Relaxed structures: R-3c Al2O3(0001) on R-3m RbHoSe2(10-14)

4 cells of Al2O3(0001) on 2 of RbHoSe2(10-14), with [10-10] along [1-210]; the film is strained by +1.5% and −2.6% in the plane and +0.4% along its normal. The learned potential PET-MAD placed the film on the substrate, for up to three pairs of terminations. DFT then relaxed up to 6 Å on each side of the interface, with the rest of the substrate held and the rest of the film rigid, and the same atoms of each slab alone.

The interface (64 Al, 12 Ho, 96 O, 12 Rb and 24 Se atoms), relaxed in r2SCAN+rVV10:
208
Lattice="8.3524 0 0 0 9.2543 0 0 0 48" pbc="T T F"
Se 0.002 2.468 7.041
Se 4.178 2.468 7.041
Rb 2.094 8.978 7.03
Rb 6.27 8.978 7.03
Ho 2.086 4.283 7.528
Ho 6.263 4.283 7.528
Se 0 6.285 7.49
Se 4.176 6.285 7.49
Se 2.087 4.351 10.288
Se 6.263 4.351 10.288
Rb 0.001 1.654 10.357
Rb 4.177 1.654 10.357
Ho 4.174 6.362 10.374
Ho 8.35 6.362 10.374
Se 2.087 8.289 10.583
Se 6.263 8.289 10.583
Se 0 6.275 13.284
Se 4.176 6.275 13.284
Rb 2.088 3.6 13.505
Rb 6.264 3.6 13.505
Ho 2.088 8.228 13.505
Ho 6.264 8.228 13.505
Se 0 0.926 13.725
Se 4.176 0.926 13.725
Se 2.088 8.159 16.371
Se 6.264 8.159 16.371
Ho 0 0.858 16.592
Ho 4.176 0.858 16.592
Rb 0 5.485 16.592
Rb 4.176 5.485 16.592
Se 2.088 2.811 16.812
Se 6.264 2.811 16.812
Se 0.006 0.787 19.477
Se 4.179 0.802 19.478
Ho 2.069 2.73 19.616
Rb 2.088 7.404 19.586
Ho 6.295 2.767 19.704
Rb 6.281 7.371 19.709
Se 4.14 4.681 19.911
Se 0.051 4.683 19.983
Se 6.286 2.764 22.493
Se 2.079 2.684 22.619
Ho 4.181 4.59 22.717
Se 2.093 6.677 22.703
Se 6.251 6.401 22.881
Rb 4.285 0.137 23.041
Ho 0.05 4.654 23.002
Rb 8.282 0.154 23.07
Al 2.05 7.317 25.019
Al 2.062 2.733 25.071
Al 6.174 5.228 25.074
O 7.686 4.352 25.301
O 4.716 4.317 25.381
O 2.004 8.997 25.511
O 0.607 1.965 25.581
O 3.531 2.01 25.576
O 6.173 2.083 25.625
O 1.981 4.401 25.551
O 0.597 6.569 25.609
O 3.52 6.657 25.624
O 4.776 8.891 25.644
O 7.698 8.972 25.641
O 6.176 6.723 25.832
Al 6.212 0.444 26.172
Al 3.389 0.449 26.44
Al 7.6 2.849 26.368
Al 3.409 5.102 26.454
Al 7.652 7.41 26.5
Al 4.839 2.827 26.646
Al 0.694 0.474 26.694
Al 0.705 5.144 26.759
Al 4.78 7.407 26.758
O 2.16 1.207 27.719
O 4.815 1.222 27.702
O 7.574 1.36 27.707
O 0.533 3.55 27.703
O 6.338 3.595 27.65
O 3.467 3.678 27.703
O 2.15 5.821 27.746
O 6.306 8.287 27.703
O 4.704 5.842 27.773
O 7.657 6.013 27.789
O 0.562 8.178 27.769
O 3.44 8.326 27.773
Al 2.047 2.826 28.571
Al 6.211 5.153 28.583
Al 2.043 7.445 28.595
Al 6.224 0.531 28.727
Al 7.649 2.84 29.028
Al 3.455 0.493 29.06
Al 3.475 5.129 29.066
Al 7.675 7.436 29.085
O 6.244 1.94 29.92
O 0.794 2.114 29.912
O 3.345 2.113 29.93
O 2.068 4.253 29.92
O 4.971 4.428 29.912
O 7.521 4.427 29.93
O 6.244 6.567 29.92
O 0.794 6.742 29.912
O 3.345 6.74 29.93
O 2.068 8.881 29.92
O 4.971 9.055 29.912
O 7.521 9.054 29.93
Al 0.663 0.506 30.766
Al 4.839 2.82 30.766
Al 0.663 5.133 30.766
Al 4.839 7.447 30.766
Al 6.26 0.518 31.241
Al 2.084 2.832 31.241
Al 6.26 5.146 31.241
Al 2.084 7.459 31.241
O 1.952 1.224 32.096
O 7.754 1.226 32.078
O 4.855 1.4 32.088
O 3.577 3.539 32.078
O 6.128 3.538 32.096
O 0.679 3.713 32.088
O 1.952 5.851 32.096
O 7.754 5.853 32.078
O 4.855 6.027 32.088
O 3.577 8.166 32.078
O 6.128 8.165 32.096
O 0.679 8.34 32.088
Al 3.447 0.519 32.933
Al 7.623 2.833 32.933
Al 3.447 5.146 32.933
Al 7.623 7.46 32.933
Al 0.692 0.506 33.409
Al 4.868 2.82 33.409
Al 0.692 5.133 33.409
Al 4.868 7.447 33.409
O 6.363 2.114 34.247
O 2.186 4.428 34.247
O 6.363 6.742 34.247
O 2.186 9.055 34.247
O 3.46 1.94 34.254
O 0.561 2.113 34.264
O 7.636 4.253 34.254
O 4.737 4.427 34.264
O 3.46 6.567 34.254
O 0.561 6.74 34.264
O 7.636 8.881 34.254
O 4.737 9.054 34.264
Al 6.231 0.506 35.101
Al 2.055 2.82 35.101
Al 6.231 5.133 35.101
Al 2.055 7.447 35.101
Al 3.476 0.518 35.576
Al 7.652 2.832 35.576
Al 3.476 5.146 35.576
Al 7.652 7.459 35.576
O 4.97 1.226 36.413
O 7.521 1.224 36.43
O 2.071 1.4 36.422
O 0.793 3.539 36.413
O 3.344 3.538 36.43
O 6.247 3.713 36.422
O 4.97 5.853 36.413
O 7.521 5.851 36.43
O 2.071 6.027 36.422
O 0.793 8.166 36.413
O 3.344 8.165 36.43
O 6.247 8.34 36.422
Al 0.665 0.521 37.272
Al 4.841 2.835 37.272
Al 0.665 5.149 37.272
Al 4.841 7.462 37.272
Al 6.27 0.507 37.726
Al 2.094 2.821 37.726
Al 6.27 5.134 37.726
Al 2.094 7.448 37.726
O 0.69 1.957 38.596
O 3.57 2.099 38.596
O 6.162 2.098 38.621
O 4.866 4.271 38.596
O 1.986 4.412 38.621
O 7.746 4.412 38.596
O 0.69 6.584 38.596
O 3.57 6.726 38.596
O 6.162 6.725 38.621
O 4.866 8.898 38.596
O 1.986 9.039 38.621
O 7.746 9.04 38.596
Al 3.469 0.521 39.609
Al 7.645 2.835 39.609
Al 3.469 5.149 39.609
Al 7.645 7.462 39.609
Al 0.7 0.526 39.867
Al 4.876 2.839 39.867
Al 0.7 5.153 39.867
Al 4.876 7.467 39.867
O 2.124 1.193 40.756
O 4.758 1.295 40.768
O 7.722 1.365 40.752
O 6.3 3.506 40.756
O 0.582 3.609 40.768
O 3.546 3.679 40.752
O 2.124 5.82 40.756
O 4.758 5.923 40.768
O 7.722 5.992 40.752
O 6.3 8.133 40.756
O 0.582 8.236 40.768
O 3.546 8.306 40.752
Al 6.261 0.551 40.96
Al 2.084 2.864 40.96
Al 6.261 5.178 40.96
Al 2.084 7.492 40.96

The strained slab of R-3c Al2O3(0001) alone (64 Al and 96 O atoms), relaxed in r2SCAN+rVV10:
160
Lattice="8.3524 0 0 0 9.2543 0 0 0 28.8" pbc="T T F"
Al 6.234 0.478 6.641
Al 2.058 2.792 6.642
Al 6.235 5.105 6.642
Al 2.058 7.419 6.642
O 0.594 1.979 6.815
O 3.562 2.045 6.8
O 6.196 2.151 6.813
O 4.77 4.292 6.815
O 7.738 4.359 6.799
O 2.02 4.464 6.814
O 0.594 6.605 6.815
O 3.562 6.673 6.8
O 6.197 6.777 6.814
O 4.77 8.919 6.815
O 7.737 8.986 6.8
O 2.02 9.091 6.813
Al 3.442 0.504 7.698
Al 7.619 2.818 7.698
Al 3.443 5.131 7.698
Al 7.619 7.445 7.698
Al 0.674 0.509 7.957
Al 4.85 2.823 7.958
Al 0.674 5.136 7.958
Al 4.851 7.45 7.957
O 2.158 1.248 8.949
O 6.334 3.562 8.949
O 2.158 5.875 8.948
O 6.334 8.189 8.948
O 4.747 1.245 8.974
O 7.629 1.389 8.975
O 0.571 3.559 8.974
O 3.452 3.702 8.974
O 4.748 5.873 8.974
O 7.628 6.016 8.974
O 0.571 8.187 8.974
O 3.452 8.329 8.975
Al 6.224 0.525 9.847
Al 2.048 2.839 9.847
Al 6.224 5.152 9.847
Al 2.048 7.466 9.847
Al 3.478 0.512 10.297
Al 7.654 2.825 10.297
Al 3.478 5.139 10.297
Al 7.654 7.452 10.297
O 6.248 1.947 11.15
O 0.798 2.122 11.143
O 2.072 4.261 11.15
O 4.974 4.435 11.143
O 6.248 6.574 11.15
O 0.798 6.749 11.143
O 2.072 8.888 11.15
O 4.974 9.062 11.143
O 3.349 2.12 11.16
O 7.525 4.434 11.16
O 3.349 6.747 11.16
O 7.525 9.061 11.16
Al 0.667 0.513 11.997
Al 4.843 2.827 11.997
Al 0.667 5.141 11.997
Al 4.843 7.454 11.997
Al 6.264 0.526 12.472
Al 2.088 2.839 12.472
Al 6.264 5.153 12.472
Al 2.088 7.466 12.472
O 1.956 1.232 13.326
O 7.758 1.233 13.309
O 4.859 1.407 13.318
O 3.581 3.546 13.309
O 6.132 3.545 13.326
O 0.683 3.72 13.318
O 1.956 5.859 13.326
O 7.758 5.86 13.309
O 4.859 6.034 13.318
O 3.581 8.174 13.309
O 6.132 8.172 13.326
O 0.683 8.348 13.318
Al 3.451 0.527 14.163
Al 7.627 2.84 14.163
Al 3.451 5.154 14.163
Al 7.627 7.467 14.163
Al 0.696 0.513 14.64
Al 4.872 2.827 14.64
Al 0.696 5.141 14.64
Al 4.872 7.454 14.64
O 3.464 1.947 15.484
O 0.565 2.12 15.495
O 6.367 2.122 15.477
O 7.64 4.261 15.484
O 2.19 4.435 15.477
O 4.741 4.434 15.495
O 3.464 6.574 15.484
O 0.565 6.747 15.495
O 6.367 6.749 15.477
O 7.64 8.888 15.484
O 2.19 9.062 15.477
O 4.741 9.061 15.495
Al 6.235 0.513 16.331
Al 2.059 2.827 16.331
Al 6.235 5.141 16.331
Al 2.059 7.454 16.331
Al 3.48 0.526 16.806
Al 7.656 2.839 16.806
Al 3.48 5.153 16.806
Al 7.656 7.466 16.806
O 4.973 1.233 17.643
O 0.797 3.546 17.643
O 4.973 5.86 17.643
O 0.797 8.174 17.643
O 7.525 1.232 17.66
O 2.075 1.407 17.652
O 3.348 3.545 17.66
O 6.251 3.72 17.652
O 7.525 5.859 17.66
O 2.075 6.034 17.652
O 3.348 8.172 17.66
O 6.251 8.348 17.652
Al 0.669 0.529 18.502
Al 4.845 2.842 18.502
Al 0.669 5.156 18.502
Al 4.845 7.469 18.502
Al 6.274 0.514 18.956
Al 2.098 2.828 18.956
Al 6.274 5.141 18.956
Al 2.098 7.455 18.956
O 0.694 1.964 19.826
O 3.574 2.106 19.826
O 4.87 4.278 19.826
O 7.75 4.42 19.826
O 0.694 6.592 19.826
O 3.574 6.733 19.826
O 4.87 8.905 19.826
O 7.75 9.047 19.826
O 6.166 2.106 19.852
O 1.99 4.419 19.852
O 6.166 6.733 19.852
O 1.99 9.046 19.852
Al 3.472 0.528 20.839
Al 7.649 2.842 20.839
Al 3.472 5.156 20.839
Al 7.649 7.469 20.839
Al 0.704 0.533 21.098
Al 4.88 2.847 21.098
Al 0.704 5.16 21.098
Al 4.88 7.474 21.098
O 2.128 1.2 21.987
O 4.762 1.302 21.998
O 7.726 1.372 21.982
O 6.304 3.513 21.987
O 0.586 3.616 21.998
O 3.55 3.686 21.982
O 2.128 5.827 21.987
O 4.762 5.93 21.998
O 7.726 6 21.982
O 6.304 8.141 21.987
O 0.586 8.243 21.998
O 3.55 8.313 21.982
Al 6.265 0.558 22.191
Al 2.088 2.872 22.191
Al 6.265 5.185 22.191
Al 2.088 7.499 22.191
